Relaxed structures from a DFT study of these cases:
- the reaction O-H* + Hf(NMe2)4 → O-Hf(NMe2)3* + HNMe2 (Hf(NMe2)4 = tetrakis(dimethylamido)hafnium) at a full inhibitor layer of acetic acid (bound by AcOH + OH* → C2H3O2* + H2O; 4.1 per nm²), less one molecule per cell, on amorphous TiO2 with 4.1 OH per nm²
- the reaction [C2H3O2]* + Hf(NMe2)4 → NMe2* + [C2H3O2]Hf(NMe2)3* (Hf(NMe2)4 = tetrakis(dimethylamido)hafnium) at a full inhibitor layer of acetic acid (bound by AcOH + OH* → C2H3O2* + H2O; 4.1 per nm²), less one molecule per cell, on amorphous TiO2 with 4.1 OH per nm²
- the reaction [C2H3O2]* + Hf(NMe2)4 → NMe2* + [C2H3O2]Hf(NMe2)3* (Hf(NMe2)4 = tetrakis(dimethylamido)hafnium) at a full inhibitor layer of acetic acid (bound by AcOH + OH* → C2H3O2* + H2O; 4.1 per nm²) on amorphous TiO2 with 4.1 OH per nm²
- tetrakis(dimethylamido)hafnium adsorbed on a full inhibitor layer of acetic acid (bound by AcOH + OH* → C2H3O2* + H2O; 4.1 per nm²) on amorphous TiO2 with 4.1 OH per nm²
- tetrakis(dimethylamido)hafnium adsorbed on a full inhibitor layer of acetic acid (bound by AcOH + OH* → C2H3O2* + H2O; 4.1 per nm²), less one molecule per cell, on amorphous TiO2 with 4.1 OH per nm²

They can include metastable forms and reference structures, such as a clean host or a free molecule. Learned potentials proposed many of the starting structures, and made any amorphous part.

A slab (C18H40HfN4O80Ti36), relaxed in r2SCAN+rVV10 with the first 47 atoms held:
179
Lattice="13 0 0 -6.5 11.2583 0 0 0 30" pbc="T T F"
O 7.145 3.862 6
O -3.152 5.491 6.403
O 4.19 3.112 6.476
O 3.922 0.177 6.751
Ti 8.773 4.061 6.781
O -2.293 8.465 6.923
O 9.6 2.466 7.042
Ti 5.65 3.967 7.069
Ti -2.344 6.75 7.475
Ti 3.905 1.723 7.724
O 5.365 5.664 7.66
Ti -2.189 10.043 7.885
O -0.652 6.258 7.987
Ti 9.406 1.253 8.396
O 8.118 4.448 8.43
O 4.618 8.38 8.356
O 4.009 11.092 8.418
O 5.609 2.754 8.466
O 7.615 0.843 8.588
O 2.293 1.978 8.579
O -0.467 9.516 8.633
O -3.709 9.711 8.83
Ti 5.281 6.845 9.042
O 4.681 0.531 9.054
O -3.212 6.684 9.059
O 7.301 7.459 9.077
O 1.489 4.777 9.332
O 6.505 10.214 9.357
Ti 4.756 9.804 9.48
Ti 6.247 1.338 9.596
Ti 8.244 5.801 9.605
Ti 0.101 5.889 9.558
Ti -5.105 9.102 9.731
O 9.809 2.031 9.945
O 3.756 6.204 9.909
Ti 1.299 1.832 10.098
Ti 0.307 9.35 10.187
O 2.165 9.78 10.227
O -0.526 1.768 10.281
O 6.402 5.481 10.282
O 0.693 7.411 10.531
Ti 2.87 4.807 10.566
O -1.097 5.112 10.661
O 4.293 3.589 10.766
O 5.373 8.192 10.752
O -0.17 11.157 10.923
O 1.778 0.325 10.963
O 8.952 4.96 11.119
Ti 10.959 1.409 11.187
O 6.766 2.586 11.18
O 4.358 10.73 11.241
O 1.827 3.09 11.31
O -1.358 8.936 11.299
O -4.371 8.708 11.398
Ti 5.788 4.273 11.453
Ti -2.417 4.819 11.851
Ti 2.65 10.181 11.929
O 1.953 5.508 12.098
O 8.828 0.763 12.225
O 3.154 8.143 12.242
O 10.848 2.922 12.254
O 4.679 5.756 12.299
Ti 1.569 7.332 12.286
Ti -2.835 8.527 12.284
O 0.93 9.323 12.337
Ti 5.148 7.683 12.418
O -2.47 6.692 12.486
Ti 2.319 0.204 12.73
Ti -0.683 10.367 12.683
Ti 7.482 1.834 12.778
O -2.587 10.533 12.784
O 6.843 7.227 12.962
Ti 1.812 3.516 13.164
O 6.088 4.05 13.403
O 6.298 0.699 13.477
O 5.529 9.292 13.517
O 11.418 0.923 13.617
O 2.289 1.791 13.584
O 0.156 3.719 13.681
O -5.189 10.397 13.688
O -2.291 4.674 13.781
O -3.707 8.165 14.034
Ti 7.449 8.579 14.003
O 3.024 9.986 14.016
Ti -1.449 2.837 14.118
Ti 4.61 5.168 14.068
O 1.269 7.39 14.143
O -0.886 9.073 14.12
O 8.176 2.703 14.281
O 3.103 4.293 14.289
Ti -3.019 6.312 14.318
O 4.235 7.069 14.408
Ti 4.773 10.641 14.552
O 8.356 5.598 14.755
Ti 2.898 8.394 14.978
Ti 7.194 4.278 15.115
Ti -0.271 7.866 15.284
O -1.676 6.783 15.438
O -0.035 2.053 15.527
O 10.534 2.854 15.599
O 5.717 5.446 15.622
H 4.02 1.061 15.68
O 5.805 2.751 15.696
O 6.887 8.073 15.686
H -1.396 10.909 15.847
O 6.2 11.102 15.813
C 0.312 0.959 16.002
C 6.04 1.567 16.034
O 4.311 8.956 15.983
O 10.073 0.274 16.141
Ti 8.893 2.266 16.1
Ti 5.359 7.31 16.124
O 1.404 9.188 16.109
C 4.875 0.649 16.21
O 7.215 1.107 16.263
O 2.861 6.877 16.519
H 2.154 0.08 16.563
O 0.677 6.487 16.595
O 8.086 3.716 16.657
H -3.864 7.388 16.744
H 2.06 1.844 16.848
C 1.856 6.139 16.814
C 1.518 0.903 16.884
O -0.539 8.928 17.026
H 3.001 4.353 17.055
C 0.645 9.335 17.137
H 4.638 0.575 17.276
C 10.189 0.489 17.396
H 1.241 4.18 17.358
C 2.112 4.821 17.476
H -5.053 9.449 17.469
H 9.175 5.995 17.844
C -3.783 7.086 17.801
H 1.215 0.685 17.911
O 9.509 1.446 17.876
H 4.892 10.028 17.877
O 5.281 7.139 17.988
H -2.784 7.411 18.137
H 5.795 3.389 18.214
H 4.38 7.246 18.321
H 1.191 11.022 18.253
C 4.575 10.972 18.306
C 1.151 9.938 18.387
H 11.955 0.328 18.512
H 4.772 4.784 18.539
H 2.288 4.984 18.542
C -4.841 9.111 18.493
N 8.16 7.674 18.581
H 2.164 9.582 18.579
H -3.874 9.549 18.798
C 5.464 4.08 19.004
H 7.385 9.542 19.144
H 0.491 9.697 19.216
H 7.928 3.166 19.324
H 4.067 10.835 19.26
N 6.583 4.771 19.601
H 4.902 3.486 19.745
Hf 6.785 6.8 19.816
C 7.54 3.814 20.123
H 3.682 6.512 20.062
H 3.184 8.223 20.167
H 8.384 4.327 20.586
C 3.81 7.437 20.639
H -3.232 7.61 20.634
N 5.196 7.805 20.745
H 7.083 3.159 20.883
H 4.842 9.817 21.332
N 8.01 6.842 21.461
C -3.608 7.235 21.586
H 3.353 7.244 21.623
C 5.368 8.904 21.665
H 6.426 9.149 21.775
H -2.968 6.392 21.897
H -3.475 8.023 22.345
H 6.447 6.059 22.63
C 7.497 6.351 22.724
H 4.976 8.667 22.668
H 8.058 5.472 23.078
H 7.561 7.114 23.516

A slab (C10H16O80Ti36), relaxed in r2SCAN+rVV10 with the first 47 atoms held:
142
Lattice="13 0 0 -6.5 11.2583 0 0 0 27.5" pbc="T T F"
O 7.145 3.862 6
O -3.152 5.491 6.403
O 4.19 3.112 6.476
O 3.922 0.177 6.751
Ti 8.773 4.061 6.781
O -2.293 8.465 6.923
O 9.6 2.466 7.042
Ti 5.65 3.967 7.069
Ti -2.344 6.75 7.476
Ti 3.905 1.723 7.724
O 5.365 5.664 7.66
Ti -2.189 10.043 7.885
O -0.652 6.258 7.987
Ti 9.406 1.253 8.396
O 8.118 4.448 8.43
O 4.618 8.38 8.356
O 4.009 11.092 8.418
O 5.609 2.754 8.466
O 7.615 0.843 8.588
O 2.293 1.978 8.579
O -0.467 9.516 8.633
O -3.709 9.711 8.83
Ti 5.281 6.845 9.042
O 4.681 0.531 9.054
O -3.212 6.684 9.059
O 7.301 7.459 9.077
O 1.489 4.777 9.332
O 6.505 10.214 9.357
Ti 4.756 9.804 9.48
Ti 6.247 1.338 9.596
Ti 8.244 5.801 9.605
Ti 0.101 5.889 9.558
Ti -5.105 9.102 9.731
O 9.809 2.031 9.945
O 3.756 6.204 9.909
Ti 1.299 1.832 10.098
Ti 0.307 9.35 10.187
O 2.165 9.78 10.227
O -0.526 1.768 10.281
O 6.402 5.481 10.282
O 0.693 7.411 10.531
Ti 2.87 4.807 10.566
O -1.097 5.112 10.661
O 4.293 3.589 10.766
O 5.373 8.192 10.752
O -0.17 11.157 10.923
O 1.778 0.325 10.963
O 8.953 4.97 11.125
Ti 10.961 1.422 11.193
O 6.765 2.584 11.181
O 4.35 10.74 11.241
O 1.827 3.091 11.311
O -1.356 8.939 11.302
Ti 5.79 4.271 11.45
O -4.364 8.711 11.395
Ti -2.415 4.833 11.857
Ti 2.641 10.221 11.93
O 1.959 5.509 12.095
O 8.822 0.798 12.213
O 10.854 2.94 12.256
O 4.695 5.744 12.293
Ti 1.565 7.329 12.276
O 3.156 8.159 12.348
Ti -2.834 8.533 12.291
O 0.93 9.329 12.336
Ti 5.169 7.676 12.423
O -2.459 6.701 12.495
Ti 2.321 0.203 12.73
Ti -0.679 10.369 12.679
Ti 7.474 1.86 12.793
O -2.583 10.537 12.786
O 6.855 7.231 12.975
Ti 1.827 3.513 13.167
O 6.11 4.034 13.408
O 6.305 0.704 13.479
O 5.532 9.3 13.502
O 11.439 0.945 13.603
O 2.305 1.79 13.583
O 0.175 3.719 13.699
O -5.183 10.403 13.698
O -2.274 4.688 13.79
O -3.708 8.169 14.039
Ti 7.448 8.587 14.03
O 3.018 10.061 13.984
Ti -1.432 2.844 14.119
Ti 4.634 5.154 14.066
O 1.236 7.358 14.107
O -0.893 9.063 14.114
O 8.188 2.714 14.302
O 3.118 4.291 14.287
Ti -3.011 6.322 14.331
O 4.273 7.053 14.374
Ti 4.769 10.651 14.53
O 8.37 5.613 14.793
Ti 2.929 8.384 14.834
Ti 7.205 4.289 15.143
Ti -0.272 7.862 15.277
O 0.006 2.033 15.544
O -1.709 6.813 15.486
O 10.56 2.863 15.606
O 5.722 5.445 15.624
H 4.059 1.03 15.665
O 5.822 2.753 15.74
O 6.875 8.109 15.706
H -1.337 10.897 15.841
O 6.184 11.087 15.802
O 4.283 8.978 15.905
C 0.329 0.923 15.995
O 1.409 9.163 15.994
O 10.074 0.296 16.14
C 6.068 1.565 16.059
Ti 8.915 2.28 16.107
Ti 5.333 7.334 16.138
C 4.911 0.63 16.208
O 7.244 1.109 16.284
O 2.893 6.885 16.415
O 0.716 6.465 16.56
H -4.392 11.177 16.565
O 8.103 3.725 16.677
H 2.153 1.696 16.799
C 1.909 6.147 16.756
C 1.542 0.8 16.865
O -0.467 8.919 17.037
C 0.735 9.288 17.08
H 1.437 4.125 17.204
H 3.193 4.482 17.189
H 4.656 0.54 17.268
C 10.206 0.505 17.392
C 2.205 4.854 17.457
H 1.229 0.644 17.9
O 9.537 1.461 17.889
O 5.389 7.157 17.939
H 4.842 10.002 17.872
H 1.372 10.904 18.249
C 1.35 9.813 18.317
C 4.601 10.977 18.284
H 12.026 0.285 18.408
H 4.801 6.596 18.449
H 2.374 9.449 18.392
H 2.166 5.025 18.536
H 0.761 9.519 19.181
H 4.14 10.905 19.268

A slab (C10H16O80Ti36), relaxed in r2SCAN+rVV10 with the first 47 atoms held:
142
Lattice="13 0 0 -6.5 11.2583 0 0 0 27.5" pbc="T T F"
O 7.145 3.862 6
O -3.152 5.491 6.403
O 4.19 3.112 6.476
O 3.922 0.177 6.751
Ti 8.773 4.061 6.781
O -2.293 8.465 6.923
O 9.6 2.466 7.042
Ti 5.65 3.967 7.069
Ti -2.344 6.75 7.476
Ti 3.905 1.723 7.724
O 5.365 5.664 7.66
Ti -2.189 10.043 7.885
O -0.652 6.258 7.987
Ti 9.406 1.253 8.396
O 8.118 4.448 8.43
O 4.618 8.38 8.356
O 4.009 11.092 8.418
O 5.609 2.754 8.466
O 7.615 0.843 8.588
O 2.293 1.978 8.579
O -0.467 9.516 8.633
O -3.709 9.711 8.83
Ti 5.281 6.845 9.042
O 4.681 0.531 9.054
O -3.212 6.684 9.059
O 7.301 7.459 9.077
O 1.489 4.777 9.332
O 6.505 10.214 9.357
Ti 4.756 9.804 9.48
Ti 6.247 1.338 9.596
Ti 8.244 5.801 9.605
Ti 0.101 5.889 9.558
Ti -5.105 9.102 9.731
O 9.809 2.031 9.945
O 3.756 6.204 9.909
Ti 1.299 1.832 10.098
Ti 0.307 9.35 10.187
O 2.165 9.78 10.227
O -0.526 1.768 10.281
O 6.402 5.481 10.282
O 0.693 7.411 10.531
Ti 2.87 4.807 10.566
O -1.097 5.112 10.661
O 4.293 3.589 10.766
O 5.373 8.192 10.752
O -0.17 11.157 10.923
O 1.778 0.325 10.963
O 8.952 4.972 11.126
Ti 10.961 1.424 11.195
O 6.764 2.583 11.181
O 4.35 10.74 11.242
O 1.828 3.091 11.312
O -1.358 8.939 11.299
Ti 5.791 4.272 11.449
O -4.359 8.711 11.395
Ti -2.415 4.835 11.858
Ti 2.642 10.225 11.93
O 1.96 5.512 12.094
O 8.824 0.803 12.208
O 10.853 2.943 12.254
O 4.696 5.745 12.288
Ti 1.564 7.327 12.272
Ti -2.831 8.534 12.295
O 0.928 9.331 12.337
Ti 5.169 7.676 12.423
O 3.153 8.165 12.35
O -2.457 6.702 12.499
Ti 2.316 0.195 12.731
Ti -0.677 10.37 12.678
Ti 7.476 1.861 12.792
O -2.583 10.539 12.788
O 6.856 7.227 12.98
Ti 1.826 3.507 13.168
O 6.113 4.043 13.407
O 6.31 0.701 13.48
O 5.536 9.297 13.503
O 11.44 0.947 13.6
O 2.294 1.782 13.585
O 0.173 3.722 13.693
O -5.181 10.389 13.702
O -2.275 4.687 13.791
O -3.711 8.165 14.047
Ti 7.448 8.575 14.04
O 3.021 10.071 13.975
Ti -1.432 2.843 14.119
Ti 4.634 5.16 14.063
O 1.238 7.357 14.107
O -0.903 9.049 14.105
O 8.187 2.718 14.298
O 3.124 4.284 14.28
Ti -3.004 6.319 14.337
O 4.26 7.054 14.356
Ti 4.77 10.649 14.528
O 8.376 5.617 14.805
Ti 2.925 8.381 14.81
Ti 7.201 4.295 15.141
Ti -0.269 7.863 15.276
O -0.007 2.038 15.538
O -1.7 6.805 15.494
H 4.059 1.031 15.644
O 10.554 2.867 15.604
O 5.724 5.458 15.62
O 5.821 2.758 15.728
O 6.866 8.082 15.722
O 6.187 11.09 15.801
O 4.291 8.99 15.887
H -1.343 10.898 15.862
C 0.323 0.932 15.993
O 1.401 9.179 15.974
O 10.073 0.303 16.135
C 6.064 1.57 16.051
Ti 8.911 2.283 16.104
C 4.904 0.639 16.205
Ti 5.311 7.344 16.154
O 7.239 1.113 16.279
O 2.907 6.941 16.404
O 0.74 6.489 16.589
H -4.399 11.197 16.597
O 8.097 3.728 16.677
H 2.144 1.723 16.778
C 1.939 6.209 16.806
C 1.534 0.829 16.868
H 3.006 4.39 17.002
O -0.468 8.93 17.027
C 0.736 9.296 17.066
H 4.636 0.575 17.263
C 10.2 0.507 17.388
C 2.296 4.981 17.584
H 1.406 4.399 17.807
H 1.217 0.71 17.907
O 9.531 1.462 17.885
H 4.808 9.99 17.872
O 5.33 7.172 17.968
C 1.36 9.802 18.306
H 1.381 10.893 18.255
C 4.59 10.972 18.279
H 12.027 0.264 18.385
H 6.173 7.118 18.429
H 2.383 9.434 18.371
H 2.803 5.28 18.504
H 0.776 9.494 19.169
H 4.137 10.916 19.267

A slab (C10H16O80Ti36), relaxed in r2SCAN+rVV10 with the first 47 atoms held:
142
Lattice="13 0 0 -6.5 11.2583 0 0 0 27.5" pbc="T T F"
O 7.145 3.862 6
O -3.152 5.491 6.403
O 4.19 3.112 6.476
O 3.922 0.177 6.751
Ti 8.773 4.061 6.781
O -2.293 8.465 6.923
O 9.6 2.466 7.042
Ti 5.65 3.967 7.069
Ti -2.344 6.75 7.476
Ti 3.905 1.723 7.724
O 5.365 5.664 7.66
Ti -2.189 10.043 7.885
O -0.652 6.258 7.987
Ti 9.406 1.253 8.396
O 8.118 4.448 8.43
O 4.618 8.38 8.356
O 4.009 11.092 8.418
O 5.609 2.754 8.466
O 7.615 0.843 8.588
O 2.293 1.978 8.579
O -0.467 9.516 8.633
O -3.709 9.711 8.83
Ti 5.281 6.845 9.042
O 4.681 0.531 9.054
O -3.212 6.684 9.059
O 7.301 7.459 9.077
O 1.489 4.777 9.332
O 6.505 10.214 9.357
Ti 4.756 9.804 9.48
Ti 6.247 1.338 9.596
Ti 8.244 5.801 9.605
Ti 0.101 5.889 9.558
Ti -5.105 9.102 9.731
O 9.809 2.031 9.945
O 3.756 6.204 9.909
Ti 1.299 1.832 10.098
Ti 0.307 9.35 10.187
O 2.165 9.78 10.227
O -0.526 1.768 10.281
O 6.402 5.481 10.282
O 0.693 7.411 10.531
Ti 2.87 4.807 10.566
O -1.097 5.112 10.661
O 4.293 3.589 10.766
O 5.373 8.192 10.752
O -0.17 11.157 10.923
O 1.778 0.325 10.963
O 8.952 4.969 11.125
Ti 10.961 1.422 11.193
O 6.765 2.584 11.181
O 4.35 10.74 11.241
O 1.827 3.091 11.311
O -1.356 8.939 11.302
O -4.364 8.71 11.395
Ti 5.79 4.271 11.45
Ti -2.415 4.833 11.857
Ti 2.642 10.22 11.93
O 1.96 5.509 12.095
O 8.822 0.797 12.213
O 10.855 2.94 12.256
O 4.695 5.745 12.293
Ti 1.566 7.329 12.276
O 3.156 8.159 12.345
Ti -2.834 8.533 12.291
O 0.93 9.329 12.336
Ti 5.169 7.676 12.423
O -2.46 6.701 12.495
Ti 2.321 0.202 12.73
Ti -0.679 10.368 12.679
Ti 7.473 1.859 12.792
O -2.583 10.537 12.786
O 6.855 7.231 12.976
Ti 1.826 3.513 13.167
O 6.108 4.034 13.408
O 6.305 0.703 13.479
O 5.532 9.3 13.504
O 11.438 0.944 13.604
O 2.303 1.79 13.583
O 0.175 3.72 13.701
O -5.183 10.403 13.698
O -2.275 4.688 13.79
O -3.709 8.169 14.039
Ti 7.448 8.587 14.03
O 3.018 10.059 13.984
Ti -1.432 2.844 14.119
Ti 4.633 5.154 14.066
O 1.237 7.359 14.108
O -0.894 9.062 14.114
O 8.187 2.713 14.302
O 3.117 4.291 14.286
Ti -3.013 6.321 14.33
O 4.272 7.053 14.375
Ti 4.769 10.651 14.531
O 8.369 5.612 14.792
Ti 2.928 8.385 14.837
Ti 7.204 4.288 15.143
Ti -0.273 7.861 15.277
O 0.004 2.035 15.544
O -1.711 6.813 15.485
O 10.558 2.863 15.606
O 5.721 5.444 15.624
H 4.057 1.025 15.664
O 5.821 2.751 15.738
O 6.875 8.108 15.706
H -1.336 10.894 15.838
O 6.185 11.088 15.803
O 4.283 8.977 15.907
C 0.328 0.926 15.998
O 1.408 9.163 15.998
O 10.074 0.296 16.14
C 6.066 1.563 16.057
Ti 8.914 2.279 16.106
Ti 5.334 7.333 16.137
C 4.911 0.626 16.207
O 7.243 1.108 16.283
O 2.892 6.881 16.416
O 0.713 6.465 16.558
H -4.424 11.155 16.634
O 8.1 3.723 16.677
C 1.906 6.141 16.748
H 2.173 1.684 16.761
C 1.536 0.811 16.876
O -0.471 8.918 17.036
H 1.488 4.087 17.063
C 0.731 9.289 17.081
H 3.218 4.511 17.247
H 4.657 0.535 17.267
C 10.204 0.504 17.393
C 2.194 4.834 17.426
H 1.214 0.734 17.918
O 9.536 1.46 17.889
O 5.387 7.159 17.939
H 4.83 9.995 17.876
H 1.369 10.906 18.247
C 1.342 9.817 18.319
C 4.596 10.972 18.286
H 12.025 0.274 18.405
H 4.785 6.611 18.449
H 2.364 9.448 18.401
H 2.027 4.952 18.5
H 0.747 9.528 19.182
H 4.136 10.906 19.27

A slab (C18H40HfN4O80Ti36), relaxed in r2SCAN+rVV10 with the first 47 atoms held:
179
Lattice="13 0 0 -6.5 11.2583 0 0 0 30" pbc="T T F"
O 7.145 3.862 6
O -3.152 5.491 6.403
O 4.19 3.112 6.476
O 3.922 0.177 6.751
Ti 8.773 4.061 6.781
O -2.293 8.465 6.923
O 9.6 2.466 7.042
Ti 5.65 3.967 7.069
Ti -2.344 6.75 7.475
Ti 3.905 1.723 7.724
O 5.365 5.664 7.66
Ti -2.189 10.043 7.885
O -0.652 6.258 7.987
Ti 9.406 1.253 8.396
O 8.118 4.448 8.43
O 4.618 8.38 8.356
O 4.009 11.092 8.418
O 5.609 2.754 8.466
O 7.615 0.843 8.588
O 2.293 1.978 8.579
O -0.467 9.516 8.633
O -3.709 9.711 8.83
Ti 5.281 6.845 9.042
O 4.681 0.531 9.054
O -3.212 6.684 9.059
O 7.301 7.459 9.077
O 1.489 4.777 9.332
O 6.505 10.214 9.357
Ti 4.756 9.804 9.48
Ti 6.247 1.338 9.596
Ti 8.244 5.801 9.605
Ti 0.101 5.889 9.558
Ti -5.105 9.102 9.731
O 9.809 2.031 9.945
O 3.756 6.204 9.909
Ti 1.299 1.832 10.098
Ti 0.307 9.35 10.187
O 2.165 9.78 10.227
O -0.526 1.768 10.281
O 6.402 5.481 10.282
O 0.693 7.411 10.531
Ti 2.87 4.807 10.566
O -1.097 5.112 10.661
O 4.293 3.589 10.766
O 5.373 8.192 10.752
O -0.17 11.157 10.923
O 1.778 0.325 10.963
O 8.956 4.958 11.119
Ti 10.959 1.407 11.186
O 6.768 2.586 11.181
O 4.358 10.732 11.241
O 1.821 3.09 11.313
O -1.352 8.936 11.301
O -4.391 8.709 11.405
Ti 5.787 4.277 11.455
Ti -2.412 4.812 11.852
Ti 2.652 10.162 11.929
O 1.949 5.502 12.103
O 8.83 0.752 12.234
O 3.144 8.137 12.196
O 10.864 2.916 12.264
O 4.674 5.749 12.292
Ti 1.564 7.33 12.289
Ti -2.842 8.523 12.267
O 0.926 9.321 12.337
Ti 5.143 7.682 12.42
O -2.459 6.691 12.471
Ti 2.333 0.215 12.727
Ti -0.681 10.368 12.686
Ti 7.487 1.828 12.768
O -2.585 10.522 12.779
O 6.827 7.219 12.972
Ti 1.832 3.519 13.168
O 6.102 4.071 13.406
O 6.293 0.708 13.473
O 5.527 9.302 13.503
O 11.41 0.918 13.643
O 2.341 1.803 13.578
O 0.184 3.691 13.734
O -5.188 10.434 13.695
O -2.262 4.68 13.783
O -3.689 8.175 14.011
Ti 7.461 8.602 13.975
O 3.015 9.941 14.025
Ti -1.431 2.825 14.128
Ti 4.612 5.196 14.074
O 1.258 7.395 14.15
O -0.86 9.107 14.155
O 8.19 2.713 14.269
O 3.115 4.302 14.294
Ti -3.002 6.322 14.306
O 4.211 7.08 14.379
Ti 4.75 10.621 14.552
O 8.382 5.619 14.777
Ti 2.911 8.357 15.02
Ti 7.202 4.302 15.099
Ti -0.269 7.875 15.298
O -1.707 6.822 15.46
O 0.018 1.992 15.574
O 10.561 2.858 15.615
O 5.743 5.465 15.614
H 4.012 1.085 15.689
O 5.805 2.772 15.701
O 6.958 8.158 15.657
H -1.401 10.931 15.829
O 6.146 11.053 15.839
C 0.31 0.878 16.035
C 6.04 1.585 16.03
O 4.311 8.951 16.011
Ti 8.897 2.279 16.069
O 10.027 0.285 16.155
C 4.872 0.668 16.207
Ti 5.441 7.352 16.154
O 1.413 9.153 16.171
O 7.213 1.119 16.25
O 2.852 6.786 16.494
H -4.376 11.165 16.517
O 8.089 3.722 16.644
O 0.654 6.468 16.601
H 1.417 4.001 16.705
C 1.831 6.073 16.76
C 1.51 0.715 16.918
H 2.083 1.635 16.981
O -0.554 8.926 17.049
H 3.075 4.375 17.244
H -3.777 7.793 17.17
C 0.628 9.335 17.17
H 4.646 0.577 17.274
C 2.031 4.684 17.296
C 10.141 0.507 17.407
H -3.127 5.547 17.692
H 1.188 0.4 17.914
O 9.475 1.474 17.886
O 5.579 7.166 17.884
H 4.782 10.012 17.905
H 7.957 8.597 18.092
H 5.57 3.731 18.202
C -4.189 7.918 18.182
H 1.087 11.076 18.233
H 1.659 4.638 18.323
C 4.523 10.982 18.319
C 1.097 9.997 18.408
H 11.939 0.302 18.463
H 2.12 9.696 18.623
C 9.516 5.708 18.719
H 6.829 2.639 18.761
N 8.412 6.646 18.753
H -3.412 8.412 18.788
H 3.858 5.67 18.891
H 3.635 7.963 19.039
C 6.042 3.326 19.105
H 9.214 4.74 19.118
H 0.434 9.755 19.235
H -2.624 6.079 19.302
H 4.044 10.902 19.294
Hf 6.527 6.369 19.488
H 5.289 2.723 19.642
N 4.009 6.062 19.817
H 2.196 7.193 19.762
N 6.584 4.383 19.925
C 3.281 7.336 19.856
H 7.544 9.214 20.257
H 2.416 4.893 20.631
H 8.095 3.205 20.817
H 4.054 4.2 20.786
C 3.475 5.121 20.806
H 3.489 7.834 20.805
C 7.273 3.884 21.092
N 6.508 7.608 21.123
C 7.142 8.901 21.222
H 6.432 9.676 21.557
H 7.709 4.707 21.668
H 6.6 3.327 21.765
H 3.559 5.563 21.799
H -5.023 8.898 21.941
H 5.591 6.16 22.339
C 5.976 7.182 22.396
H 5.153 7.831 22.745
H 6.745 7.195 23.185
